Relaxed surfaces of BSi11TaNb11 (Amm2)

Miller indices refer to the conventional cell with roughly a = 7.4 Å, b = 10.5 Å, c = 9.3 Å. A slab's termination, or an adsorbate's site, needn't be the most stable one. Unless it was free, the lattice is the bulk crystal's, which may come from another functional.

A (231) slab (5 B, 55 Nb, 55 Si and 5 Ta atoms), relaxed in r2SCAN with the first 36 atoms held:
120
Lattice="10.181 0 0 3.7309 14.4644 0 0 0 25.6264" pbc="T T F"
Si 4.814 0.046 10.767
Nb 2.945 1.8 10.79
Si 10.539 2.55 10.78
Si 6.008 4.916 10.836
Si 11.742 7.426 10.839
B 7.247 9.658 10.818
Si 7.942 8.215 12.341
Si 1.079 0.958 12.426
Si 6.726 3.319 12.413
Si 2.233 5.736 12.391
Si 3.476 10.558 12.391
Si 9.213 12.962 12.413
Nb 8.701 1.631 12.535
Ta 4.153 3.923 12.589
Nb 9.924 6.472 12.563
Nb 5.441 8.841 12.567
Nb 11.174 11.277 12.551
Nb 6.695 13.653 12.553
Nb 7.908 10.768 12.929
Nb 5.369 1.175 13
Nb 6.767 5.953 13.072
Nb 3.557 13.182 13.085
Nb 1.21 3.47 13.165
Si 8.803 4.236 13.16
Si 4.271 6.587 13.213
Nb 2.402 8.341 13.236
Si 9.995 9.09 13.226
B 2.972 1.734 13.264
Si 5.464 11.456 13.281
Si 11.199 13.966 13.285
Si 3.668 0.291 14.787
Si 9.383 2.634 14.836
Si 11.87 12.277 14.837
Si 4.938 5.038 14.859
Si 10.716 7.499 14.872
Si 6.182 9.86 14.859
Si 3.834 14.263 7.331
Si 5.972 2.271 7.416
Si 1.317 4.597 7.355
Si 7.044 6.972 7.358
Si 2.606 9.435 7.376
Si 8.293 11.856 7.382
Nb 7.862 0.531 7.889
Nb 3.437 2.884 7.889
Ta 8.983 5.149 7.942
Nb 4.619 7.706 7.946
Nb 10.298 10.101 7.902
Nb 5.861 12.548 7.912
Si 2.163 0.713 8.04
Si 3.426 5.473 7.995
Si 9.132 7.837 7.973
Si 10.4 12.741 7.99
Si 4.701 10.308 8.063
Nb 4.729 0.049 8.271
Nb 10.301 2.444 8.259
B 7.839 3.034 8.259
Nb 6.015 4.764 8.311
Nb 11.674 7.231 8.284
Nb 12.929 12.075 8.287
Nb 7.261 9.661 8.395
Si 8.481 1.697 9.953
Si 3.996 4.058 9.981
Si 9.743 6.477 9.956
Si 5.357 8.912 10.017
Si 10.985 11.304 9.966
Si 6.509 13.728 9.97
Nb 5.98 2.303 10.128
Nb 1.52 4.736 10.095
Nb 7.245 7.124 10.112
Nb 2.792 9.554 10.114
Nb 4.021 14.397 10.118
Ta 8.419 11.843 10.151
Nb 8.503 4.248 10.501
Nb 9.666 9.091 10.488
Nb 4.093 6.651 10.563
Nb 5.43 11.437 10.632
Nb 11.046 13.886 10.563
Si 13.042 12.191 10.801
Nb 1.16 0.916 15.078
Nb 6.91 3.347 15.069
Nb 2.42 5.745 15.086
Nb 8.165 8.161 15.054
Ta 3.602 10.467 15.076
Nb 9.378 13.001 15.073
Nb 3.684 2.839 15.422
Nb 8.257 0.435 15.548
Nb 9.465 5.266 15.52
Nb 4.851 7.704 15.492
Nb 6.231 12.506 15.522
Si 5.714 1.098 15.617
Nb 10.83 10.018 15.588
Si 8.257 10.729 15.605
Si 1.213 3.483 15.722
Si 6.948 5.941 15.667
B 2.458 8.275 15.704
Si 3.74 13.098 15.659
Nb 3.813 0.32 17.336
Ta 9.427 2.63 17.375
Nb 5.026 5.145 17.361
Nb 10.744 7.591 17.369
Nb 6.288 9.984 17.355
Nb 11.992 12.42 17.364
Si 3.069 6.917 17.488
Si 7.569 4.49 17.644
Si 8.814 9.338 17.629
Nb 3.097 9.464 17.646
Si 4.321 11.704 17.645
Si 1.81 2.043 17.672
Nb 6.414 2.255 17.702
Nb 1.913 4.678 17.749
Nb 7.617 7.105 17.734
Nb 8.857 11.955 17.715
Si 10.148 14.181 17.682
Nb 4.199 14.345 17.747
B 8.33 0.57 17.902
Si 3.93 2.933 18.227
Si 5.145 7.781 18.238
Si 9.651 5.362 18.282
Si 10.891 10.22 18.318
Si 6.401 12.619 18.272

A (110) slab (4 B, 44 Nb, 44 Si and 4 Ta atoms), relaxed in r2SCAN with the first 36 atoms held:
96
Lattice="9.3295 0 0 0 12.7977 0 0 0 26.9932" pbc="T T F"
Si 0.672 1.03 11.433
Nb 3.322 1.061 11.478
Si 5.337 7.503 11.538
Nb 7.987 7.471 11.494
Si 3.872 3.628 11.937
Nb 1.302 3.539 12
Si 8.63 9.914 12.017
Nb 6.01 9.962 11.983
Nb 8.003 12.381 12.317
Si 0.741 6.034 12.478
Si 5.406 12.452 12.505
Nb 3.338 6.188 12.607
Nb 5.975 2.133 12.994
Si 8.549 2.133 12.994
Ta 1.453 8.532 12.994
B 4.03 8.532 12.994
Nb 3.338 10.877 13.381
Si 5.406 4.612 13.483
Si 0.741 11.03 13.51
Nb 8.003 4.683 13.671
Nb 1.302 0.728 13.988
Nb 6.01 7.102 14.005
Si 8.63 7.15 13.971
Si 3.872 0.639 14.051
Si 5.337 9.562 14.45
Nb 3.322 3.206 14.51
Nb 7.987 9.593 14.494
Si 0.672 3.237 14.554
Si 3.965 5.648 15.033
Nb 1.345 5.696 14.999
Nb 5.966 12.071 15.016
Si 8.537 12.16 14.953
Nb 3.338 8.115 15.333
Si 5.406 1.768 15.494
Si 0.741 8.186 15.521
Nb 8.003 1.922 15.623
Si 5.378 0.294 7.466
Si 8.649 3.007 7.741
Nb 7.9 0.599 7.868
Si 3.961 9.147 7.965
Nb 6.104 2.918 8.198
Nb 1.448 9.539 8.232
Si 5.358 5.434 8.307
Si 0.609 11.903 8.317
Nb 3.255 11.81 8.636
Si 3.831 1.605 8.671
Nb 7.908 5.427 8.703
Si 8.692 7.925 8.715
Nb 1.24 1.511 9.063
Si 0.795 4.063 9.218
Nb 6.061 7.925 9.154
Si 5.485 10.469 9.173
Nb 3.358 4.022 9.555
Nb 8.063 10.455 9.603
Si 3.876 6.562 9.758
B 8.672 0.028 10.033
Ta 6.162 0.056 10.029
Nb 1.306 6.418 10.093
Nb 7.969 2.419 10.398
Si 5.346 2.483 10.511
Si 0.733 8.872 10.498
Nb 3.313 8.962 10.624
Si 4.023 11.4 10.946
Nb 6.01 5.019 10.969
Nb 1.363 11.416 10.966
Si 8.586 4.888 11.064
Si 3.934 10.675 15.934
Ta 6.132 4.219 16.035
B 8.719 4.257 16.025
Nb 1.339 10.649 16.024
Nb 7.997 6.587 16.431
Nb 3.276 0.321 16.511
Si 0.651 0.358 16.47
Si 5.4 6.769 16.492
Nb 5.973 9.24 16.883
Nb 1.368 2.752 16.972
Si 3.957 2.858 17.01
Si 8.531 9.053 17.281
Nb 3.39 5.308 17.447
Nb 8.005 11.605 17.376
Si 0.752 5.171 17.625
Nb 5.912 1.299 17.914
Nb 1.407 7.714 17.874
Si 5.412 11.595 17.858
Nb 7.967 3.796 18.244
Si 8.527 1.199 18.341
Si 4.053 7.75 18.288
Nb 3.237 10.246 18.282
Nb 6.156 6.084 18.746
Si 0.694 10.212 18.699
Ta 1.54 12.674 18.743
B 3.891 12.633 18.801
Si 5.34 3.715 18.854
Si 8.681 6.403 19.053
Nb 3.297 1.996 19.246
Si 0.767 2.441 19.565

A (120) slab (3 B, 33 Nb, 33 Si and 3 Ta atoms), relaxed in r2SCAN with the first 24 atoms held:
72
Lattice="9.3295 0 0 -4.6648 9.0494 0 0 0 27.3518" pbc="T T F"
Ta 1.453 6.033 11.716
B 4.03 6.033 11.716
Si 0.741 3.506 12.062
Nb 3.338 3.694 12.133
Nb 1.302 0.994 12.443
Si 3.872 1.057 12.354
Si 5.337 7.489 12.745
Nb -1.342 7.533 12.777
Nb 6.01 5.022 13.146
Si -0.699 5.056 13.098
Si 5.406 2.5 13.484
Nb -1.327 2.63 13.637
Nb 5.975 0 13.849
Si 8.549 0 13.849
Nb 3.338 6.42 14.06
Si 0.741 6.549 14.214
Nb 1.345 4.028 14.552
Si 3.965 3.994 14.6
Nb 3.322 1.517 14.921
Si 0.672 1.561 14.952
Si -0.793 7.993 15.343
Nb -3.363 8.056 15.255
Nb -1.327 5.356 15.565
Si 5.406 5.544 15.636
Si 5.388 6.508 7.652
Ta -2.945 8.947 7.709
B -0.627 8.921 7.753
Si -0.715 4.011 8.014
Nb -1.354 6.755 8.007
Si 5.295 1.523 8.17
Nb 6.066 4.103 8.358
Si 3.906 8.119 8.519
Nb 7.906 1.612 8.716
Si 0.851 5.561 8.912
Nb 1.266 8.148 8.946
Si 3.858 3.084 9.385
Nb 3.387 5.681 9.432
Nb 1.258 3.081 9.676
Si 0.664 0.535 9.913
Nb 3.285 0.493 9.91
Nb -3.32 7.085 10.29
Si -0.67 6.963 10.373
Nb -1.384 4.516 10.642
Si 5.33 4.578 10.73
Nb 5.948 1.998 10.912
Si -0.813 1.96 11.149
Nb 3.349 8.371 11.271
Si 0.749 8.559 11.38
B -0.652 3 15.986
Ta 6.103 3.025 16.021
Si 5.415 0.485 16.282
Nb 8.004 0.674 16.448
Si 3.913 7.121 16.572
Nb 1.342 7.01 16.706
Si 0.652 4.473 16.945
Nb 3.299 4.518 17.06
Nb 1.355 1.971 17.416
Si 3.972 2.009 17.406
Nb -1.313 8.483 17.712
Nb 5.935 5.959 18.015
Si -3.898 8.517 18.009
Nb -1.305 3.383 18.269
Si -0.811 5.967 18.345
Nb 5.999 0.907 18.663
Si 5.471 3.473 18.779
Nb 3.225 7.424 18.983
Si 8.541 0.915 19.162
Nb 1.431 4.903 19.285
Si 0.67 7.525 19.359
Nb 3.186 2.586 19.699
Si 3.987 5.066 19.699
Si 0.64 2.578 19.988

A (001) slab (3 B, 33 Nb, 33 Si and 3 Ta atoms), relaxed in r2SCAN with the first 24 atoms held:
72
Lattice="7.3889 0 0 0 10.4491 0 0 0 27.5876" pbc="T T F"
Si 1.783 5.225 12.115
Si 5.606 5.225 12.115
Si 1.864 1.742 12.184
Si 5.525 1.742 12.184
Si 1.864 8.708 12.184
Si 5.525 8.708 12.184
Nb 3.694 3.503 12.744
Nb 3.694 6.946 12.744
Nb 3.694 0 12.753
Nb 0 3.473 12.788
Nb 0 6.976 12.788
Ta 0 0 12.896
Nb 1.67 1.691 14.78
Nb 5.719 1.691 14.78
Nb 1.837 5.225 14.765
Nb 5.552 5.225 14.765
Nb 1.67 8.758 14.78
Nb 5.719 8.758 14.78
Si 3.694 0 15.327
Si 3.694 3.394 15.315
Si 3.694 7.055 15.315
Si 0 3.532 15.408
Si 0 6.917 15.408
B 0 0 15.473
Si 1.844 0 7.474
Si 5.545 0 7.474
Si 1.835 3.51 7.482
Si 5.554 3.51 7.482
Si 1.835 6.939 7.482
Si 5.554 6.939 7.482
Nb 0 1.758 8.131
Nb 3.694 1.756 8.095
Nb 3.694 5.225 8.124
Nb 0 8.692 8.131
Nb 3.694 8.693 8.095
Ta 0 5.225 8.32
Nb 1.84 0 10.102
Nb 5.549 0 10.102
Nb 1.67 3.544 10.112
Nb 5.719 3.544 10.112
Nb 1.67 6.905 10.112
Nb 5.719 6.905 10.112
Si 3.694 1.832 10.631
Si 3.694 8.617 10.631
Si 0 1.693 10.732
Si 3.694 5.225 10.656
Si 0 8.756 10.732
B 0 5.225 10.82
Si 1.775 0 16.795
Si 5.614 0 16.795
Si 1.864 3.472 16.859
Si 5.525 3.472 16.859
Si 1.864 6.977 16.859
Si 5.525 6.977 16.859
Nb 3.694 1.705 17.421
Ta 0 5.225 17.447
Nb 3.694 5.225 17.45
Nb 3.694 8.744 17.421
Nb 0 1.755 17.469
Nb 0 8.694 17.469
Nb 1.879 0 19.423
Nb 5.51 0 19.423
Nb 1.733 3.571 19.448
Nb 5.655 3.571 19.448
Nb 1.733 6.878 19.448
Nb 5.655 6.878 19.448
B 0 5.225 19.695
Si 3.694 1.799 20.012
Si 3.694 8.65 20.012
Si 0 1.763 20.112
Si 3.694 5.225 20.111
Si 0 8.686 20.112
